Relaxed structures from a DFT study of these cases:
- the etch step (*Si)2SiCl2 + Cl(g) → (*Si)SiCl3 + *Si• (Cl• breaking the Si-Si back bond; once the site has reacted with 1 HCl) on Si(100)-(2×1), with one H on each dimer atom
- the etch step Cl(g) → Cl (on its neighbour Si), with none of the surface's bonds parted (the first reaction of Cl• near the Si-Si back bond of (*Si)2SiCl2; once the site has reacted with 1 HCl) on Si(100)-(2×1), with one H on each dimer atom

They can include metastable forms and reference structures, such as a clean host or a free molecule. Learned potentials proposed many of the starting structures, and made any amorphous part.

A slab (Cl3H24Si56, net moment 1 μB), relaxed in r2SCAN+rVV10 with the first 32 atoms held:
83
Lattice="10.8715 0 0 0 10.8715 0 0 0 25" pbc="T T F"
H 0.806 0.806 6.005
H 6.239 0.804 6
H 1.912 1.912 6.005
H 7.35 1.914 6
H 3.524 3.524 6.005
H 8.957 3.522 6
H 4.63 4.63 6.005
H 10.068 4.632 6
H 0.804 6.239 6
H 6.242 6.242 6.005
H 7.348 7.348 6.005
H 1.914 7.35 6
H 3.522 8.957 6
H 8.959 8.959 6.005
H 4.632 10.068 6
H 10.066 10.066 6.005
Si 0 0 6.928
Si 5.436 0 6.928
Si 2.718 2.718 6.928
Si 8.154 2.718 6.928
Si 0 5.436 6.928
Si 5.436 5.436 6.928
Si 2.718 8.154 6.928
Si 8.154 8.154 6.928
Si 4.077 1.359 8.287
Si 9.513 1.359 8.287
Si 1.359 4.077 8.287
Si 6.795 4.077 8.287
Si 4.077 6.795 8.287
Si 9.513 6.795 8.287
Si 1.359 9.513 8.287
Si 6.795 9.513 8.287
Si 8.123 0.023 9.638
Si 0.001 2.737 9.637
Si 5.463 2.693 9.645
Si 8.155 5.419 9.641
Si 2.694 5.467 9.647
Si 0.034 8.131 9.645
Si 5.416 8.153 9.648
Si 2.738 10.85 9.644
Si 1.394 1.382 10.944
Si 4.08 4.092 10.923
Si 9.51 9.514 10.9
Si 9.52 4.089 11.028
Si 6.766 6.772 10.976
Si 6.777 1.342 11.087
Si 1.382 6.81 11.1
Si 4.067 9.485 11.058
Si 10.848 0.036 12.2
Si 8.168 8.143 12.225
Si 2.791 2.732 12.281
Si 5.424 5.373 12.309
Si 8.17 2.741 12.406
Si 10.855 5.452 12.434
Si 2.7 8.21 12.524
Si 5.395 10.816 12.459
Si 1.387 3.996 13.648
Si 9.552 1.305 13.673
Si 6.765 4.102 13.744
Si 9.469 6.886 13.719
Si 6.852 9.395 13.694
Si 1.234 9.665 13.713
Si 4.016 1.374 13.766
Si 3.797 7.213 14.422
H 6.83 1.305 14.799
Si 0.441 2.256 14.902
Si 7.732 5.876 14.929
Si 10.329 8.724 14.928
Si 8.62 10.385 14.885
Si 2.138 0.576 14.961
Si 5.783 2.354 14.968
Si 6.078 7.584 15.013
Si 2.527 5.348 15.165
Cl 3.176 8.501 16.027
H 0.052 2.68 16.277
H 8.12 5.51 16.322
H 8.26 10.756 16.284
H 2.436 0.291 16.389
H 5.663 2.509 16.435
Cl 0.947 5.954 16.362
H 6.007 8.01 16.439
H 10.661 8.46 16.35
Cl 3.728 4.323 16.497

A slab (Cl3H24Si56, net moment 1 μB), relaxed in r2SCAN+rVV10 with the first 32 atoms held:
83
Lattice="10.8715 0 0 0 10.8715 0 0 0 25" pbc="T T F"
H 0.806 0.806 6.005
H 6.239 0.804 6
H 1.912 1.912 6.005
H 7.35 1.914 6
H 3.524 3.524 6.005
H 8.957 3.522 6
H 4.63 4.63 6.005
H 10.068 4.632 6
H 0.804 6.239 6
H 6.242 6.242 6.005
H 7.348 7.348 6.005
H 1.914 7.35 6
H 3.522 8.957 6
H 8.959 8.959 6.005
H 4.632 10.068 6
H 10.066 10.066 6.005
Si 0 0 6.928
Si 5.436 0 6.928
Si 2.718 2.718 6.928
Si 8.154 2.718 6.928
Si 0 5.436 6.928
Si 5.436 5.436 6.928
Si 2.718 8.154 6.928
Si 8.154 8.154 6.928
Si 4.077 1.359 8.287
Si 9.513 1.359 8.287
Si 1.359 4.077 8.287
Si 6.795 4.077 8.287
Si 4.077 6.795 8.287
Si 9.513 6.795 8.287
Si 1.359 9.513 8.287
Si 6.795 9.513 8.287
Si 8.129 0.021 9.637
Si 5.449 2.69 9.641
Si 8.18 5.414 9.637
Si 2.686 5.457 9.646
Si 0.023 8.117 9.636
Si 5.414 8.166 9.642
Si 2.728 0.015 9.658
Si 0.005 2.736 9.651
Si 4.064 4.072 10.918
Si 6.793 6.778 10.925
Si 9.514 9.502 10.896
Si 1.394 1.42 11.005
Si 4.061 9.512 11.047
Si 6.786 1.353 11.07
Si 9.535 4.08 11.053
Si 1.34 6.777 11.091
Si 5.428 5.389 12.233
Si 8.148 8.153 12.224
Si 0.009 10.851 12.208
Si 8.184 2.72 12.418
Si 2.776 2.803 12.389
Si 2.7 8.159 12.444
Si 10.834 5.439 12.515
Si 5.415 10.85 12.451
Si 4.174 6.762 13.609
Si 9.546 1.232 13.655
Si 6.775 4.124 13.678
Si 9.402 6.884 13.748
Si 6.841 9.424 13.697
Si 1.271 9.566 13.712
Si 4.044 1.393 13.772
Si 1.334 4.017 13.861
Si 2.209 0.462 14.941
Si 0.436 2.084 14.918
Si 7.592 5.95 14.928
Si 5.897 7.641 14.906
Si 10.334 8.684 14.943
Si 8.618 10.36 14.912
Si 5.497 2.73 15.044
H 6.415 1.852 15.829
H 4.767 3.596 15.998
Si 1.662 4.982 16.008
H 2.541 0.08 16.345
H 0.003 2.351 16.315
H 7.874 5.58 16.341
H 5.511 8.035 16.292
H 8.258 10.77 16.3
Cl 2.539 6.813 16.367
H 10.689 8.358 16.351
Cl 10.607 5.253 16.683
Cl 2.51 3.687 17.357

A slab (Cl3H24Si56, net moment 1 μB), relaxed in r2SCAN+rVV10 with the first 32 atoms held:
83
Lattice="10.8715 0 0 0 10.8715 0 0 0 25" pbc="T T F"
H 0.806 0.806 6.005
H 6.239 0.804 6
H 1.912 1.912 6.005
H 7.35 1.914 6
H 3.524 3.524 6.005
H 8.957 3.522 6
H 4.63 4.63 6.005
H 10.068 4.632 6
H 0.804 6.239 6
H 6.242 6.242 6.005
H 7.348 7.348 6.005
H 1.914 7.35 6
H 3.522 8.957 6
H 8.959 8.959 6.005
H 4.632 10.068 6
H 10.066 10.066 6.005
Si 0 0 6.928
Si 5.436 0 6.928
Si 2.718 2.718 6.928
Si 8.154 2.718 6.928
Si 0 5.436 6.928
Si 5.436 5.436 6.928
Si 2.718 8.154 6.928
Si 8.154 8.154 6.928
Si 4.077 1.359 8.287
Si 9.513 1.359 8.287
Si 1.359 4.077 8.287
Si 6.795 4.077 8.287
Si 4.077 6.795 8.287
Si 9.513 6.795 8.287
Si 1.359 9.513 8.287
Si 6.795 9.513 8.287
Si 8.131 0.03 9.642
Si 5.481 2.688 9.647
Si 10.86 2.742 9.641
Si 8.169 5.407 9.647
Si 2.69 5.461 9.64
Si 0.024 8.136 9.65
Si 5.422 8.147 9.635
Si 2.722 10.864 9.641
Si 4.086 4.08 10.895
Si 9.496 9.52 10.931
Si 1.367 1.399 10.964
Si 6.771 6.753 10.951
Si 4.064 9.497 11.013
Si 6.831 1.369 11.104
Si 9.531 4.078 11.066
Si 1.346 6.786 11.087
Si 8.149 8.124 12.225
Si 0.032 10.849 12.229
Si 2.78 2.753 12.267
Si 5.391 5.39 12.291
Si 2.697 8.186 12.434
Si 5.42 10.828 12.384
Si 8.214 2.755 12.503
Si 10.846 5.436 12.493
Si 6.859 9.447 13.65
Si 4.042 1.364 13.665
Si 1.433 4.002 13.716
Si 4.143 6.807 13.695
Si 1.263 9.574 13.74
Si 6.74 4.145 13.756
Si 9.412 6.872 13.757
Si 9.377 1.65 14.329
H 6.762 1.256 14.644
Si 2.305 0.432 14.916
Si 5.764 2.336 14.906
Si 5.934 7.706 14.929
Si 10.298 8.713 14.933
Si 8.6 10.37 14.927
Si 0.705 2.181 15.021
Si 2.772 5.434 14.994
Si 7.599 5.975 14.978
Cl 8.652 2.813 16.023
Cl 1.527 6.582 16.177
H 2.714 0.043 16.297
H 5.532 8.117 16.305
H 8.14 10.515 16.342
H 5.592 2.358 16.373
H 0.614 2.597 16.448
Cl 3.895 4.429 16.409
H 7.947 5.673 16.392
H 10.563 8.475 16.376

A slab (Cl3H24Si56, net moment 1 μB), relaxed in r2SCAN+rVV10 with the first 32 atoms held:
83
Lattice="10.8715 0 0 0 10.8715 0 0 0 25" pbc="T T F"
H 0.806 0.806 6.006
H 6.239 0.804 6
H 1.912 1.912 6.006
H 7.35 1.914 6
H 3.524 3.524 6.006
H 8.957 3.522 6
H 4.63 4.63 6.006
H 10.068 4.632 6
H 0.804 6.239 6
H 6.242 6.242 6.006
H 7.348 7.348 6.006
H 1.914 7.35 6
H 3.522 8.957 6
H 8.959 8.959 6.006
H 4.632 10.068 6
H 10.066 10.066 6.006
Si 0 0 6.928
Si 5.436 0 6.928
Si 2.718 2.718 6.928
Si 8.154 2.718 6.928
Si 0 5.436 6.928
Si 5.436 5.436 6.928
Si 2.718 8.154 6.928
Si 8.154 8.154 6.928
Si 4.077 1.359 8.287
Si 9.513 1.359 8.287
Si 1.359 4.077 8.287
Si 6.795 4.077 8.287
Si 4.077 6.795 8.287
Si 9.513 6.795 8.287
Si 1.359 9.513 8.287
Si 6.795 9.513 8.287
Si 8.129 0.021 9.638
Si 5.45 2.69 9.642
Si 8.179 5.414 9.637
Si 2.686 5.458 9.646
Si 0.023 8.118 9.637
Si 5.415 8.165 9.642
Si 2.728 0.015 9.659
Si 0.006 2.735 9.651
Si 4.065 4.072 10.918
Si 6.794 6.778 10.927
Si 9.516 9.504 10.897
Si 1.395 1.42 11.007
Si 4.064 9.513 11.045
Si 6.787 1.354 11.071
Si 9.534 4.079 11.051
Si 1.341 6.778 11.09
Si 5.43 5.386 12.234
Si 8.15 8.154 12.225
Si 0.009 10.853 12.209
Si 8.185 2.723 12.42
Si 2.779 2.803 12.39
Si 2.699 8.163 12.442
Si 10.832 5.439 12.51
Si 5.414 10.851 12.45
Si 4.185 6.774 13.602
Si 9.547 1.234 13.658
Si 6.773 4.125 13.685
Si 9.404 6.884 13.746
Si 6.845 9.429 13.697
Si 1.272 9.568 13.713
Si 4.046 1.393 13.775
Si 1.33 4.017 13.854
Si 2.211 0.463 14.943
Si 0.438 2.086 14.92
Si 7.598 5.951 14.931
Si 5.905 7.645 14.908
Si 10.337 8.682 14.943
Si 8.624 10.358 14.914
Si 5.55 2.673 15.048
H 6.522 1.74 15.691
Si 1.666 4.99 15.992
H 4.898 3.455 16.123
H 2.541 0.08 16.347
H 0.009 2.356 16.317
H 7.881 5.584 16.345
Cl 2.536 6.828 16.337
H 5.512 8.039 16.292
H 8.267 10.761 16.305
H 10.692 8.354 16.35
Cl 10.62 5.249 16.694
Cl 2.552 3.702 17.322

A slab (Cl3H24Si56, net moment 1 μB), relaxed in r2SCAN+rVV10 with the first 32 atoms held:
83
Lattice="10.8715 0 0 0 10.8715 0 0 0 25" pbc="T T F"
H 0.806 0.806 6.005
H 6.239 0.804 6
H 1.912 1.912 6.005
H 7.35 1.914 6
H 3.524 3.524 6.005
H 8.957 3.522 6
H 4.63 4.63 6.005
H 10.068 4.632 6
H 0.804 6.239 6
H 6.242 6.242 6.005
H 7.348 7.348 6.005
H 1.914 7.35 6
H 3.522 8.957 6
H 8.959 8.959 6.005
H 4.632 10.068 6
H 10.066 10.066 6.005
Si 0 0 6.928
Si 5.436 0 6.928
Si 2.718 2.718 6.928
Si 8.154 2.718 6.928
Si 0 5.436 6.928
Si 5.436 5.436 6.928
Si 2.718 8.154 6.928
Si 8.154 8.154 6.928
Si 4.077 1.359 8.287
Si 9.513 1.359 8.287
Si 1.359 4.077 8.287
Si 6.795 4.077 8.287
Si 4.077 6.795 8.287
Si 9.513 6.795 8.287
Si 1.359 9.513 8.287
Si 6.795 9.513 8.287
Si 8.129 0.021 9.637
Si 5.449 2.69 9.641
Si 8.18 5.414 9.637
Si 2.686 5.457 9.646
Si 0.023 8.117 9.636
Si 5.414 8.166 9.642
Si 2.728 0.015 9.658
Si 0.005 2.736 9.651
Si 4.064 4.072 10.918
Si 6.793 6.778 10.924
Si 9.514 9.502 10.896
Si 1.394 1.42 11.005
Si 4.061 9.512 11.047
Si 6.786 1.353 11.07
Si 9.536 4.08 11.053
Si 1.34 6.777 11.091
Si 5.428 5.389 12.233
Si 8.148 8.153 12.224
Si 0.009 10.851 12.208
Si 8.184 2.72 12.418
Si 2.776 2.803 12.389
Si 2.7 8.159 12.444
Si 10.834 5.439 12.515
Si 5.415 10.85 12.451
Si 4.174 6.762 13.609
Si 9.546 1.232 13.655
Si 6.775 4.124 13.678
Si 9.402 6.884 13.748
Si 6.841 9.424 13.697
Si 1.271 9.566 13.712
Si 4.044 1.393 13.772
Si 1.334 4.016 13.861
Si 2.209 0.462 14.941
Si 0.435 2.084 14.918
Si 7.592 5.95 14.928
Si 5.896 7.641 14.906
Si 10.334 8.684 14.943
Si 8.618 10.36 14.912
Si 5.496 2.731 15.044
H 6.413 1.854 15.831
H 4.765 3.599 15.996
Si 1.662 4.982 16.009
H 2.541 0.08 16.345
H 0.002 2.351 16.314
H 7.874 5.58 16.341
H 5.511 8.035 16.292
H 8.258 10.77 16.3
Cl 2.542 6.811 16.368
H 10.689 8.358 16.351
Cl 10.607 5.254 16.682
Cl 2.511 3.685 17.356

A slab (Cl3H24Si56, net moment 1 μB), relaxed in r2SCAN+rVV10 with the first 32 atoms held:
83
Lattice="10.8715 0 0 0 10.8715 0 0 0 25" pbc="T T F"
H 0.806 0.806 6.005
H 6.239 0.804 6
H 1.912 1.912 6.005
H 7.35 1.914 6
H 3.524 3.524 6.005
H 8.957 3.522 6
H 4.63 4.63 6.005
H 10.068 4.632 6
H 0.804 6.239 6
H 6.242 6.242 6.005
H 7.348 7.348 6.005
H 1.914 7.35 6
H 3.522 8.957 6
H 8.959 8.959 6.005
H 4.632 10.068 6
H 10.066 10.066 6.005
Si 0 0 6.928
Si 5.436 0 6.928
Si 2.718 2.718 6.928
Si 8.154 2.718 6.928
Si 0 5.436 6.928
Si 5.436 5.436 6.928
Si 2.718 8.154 6.928
Si 8.154 8.154 6.928
Si 4.077 1.359 8.287
Si 9.513 1.359 8.287
Si 1.359 4.077 8.287
Si 6.795 4.077 8.287
Si 4.077 6.795 8.287
Si 9.513 6.795 8.287
Si 1.359 9.513 8.287
Si 6.795 9.513 8.287
Si 8.129 0.021 9.637
Si 5.449 2.69 9.642
Si 8.18 5.414 9.636
Si 2.686 5.457 9.646
Si 0.023 8.118 9.637
Si 5.414 8.165 9.642
Si 2.728 0.015 9.659
Si 0.005 2.735 9.651
Si 4.064 4.073 10.918
Si 6.793 6.776 10.925
Si 9.514 9.502 10.897
Si 1.395 1.42 11.006
Si 4.062 9.511 11.046
Si 6.786 1.353 11.071
Si 9.534 4.079 11.051
Si 1.34 6.778 11.09
Si 5.428 5.389 12.234
Si 8.147 8.153 12.225
Si 0.009 10.852 12.208
Si 8.183 2.722 12.419
Si 2.777 2.804 12.391
Si 2.702 8.159 12.444
Si 10.831 5.439 12.511
Si 5.413 10.849 12.45
Si 4.174 6.761 13.61
Si 9.547 1.234 13.656
Si 6.771 4.125 13.682
Si 9.402 6.883 13.747
Si 6.841 9.426 13.698
Si 1.272 9.566 13.711
Si 4.044 1.393 13.774
Si 1.332 4.019 13.857
Si 2.209 0.462 14.941
Si 0.437 2.086 14.918
Si 7.593 5.951 14.93
Si 5.897 7.642 14.906
Si 10.335 8.682 14.941
Si 8.621 10.359 14.911
Si 5.54 2.683 15.047
H 6.503 1.758 15.714
Si 1.662 4.992 15.998
H 4.873 3.479 16.102
H 2.539 0.08 16.345
H 0.005 2.353 16.315
H 7.877 5.582 16.344
H 5.509 8.036 16.291
H 10.689 8.357 16.35
H 8.265 10.764 16.302
Cl 2.526 6.828 16.361
Cl 10.61 5.245 16.689
Cl 2.539 3.697 17.327
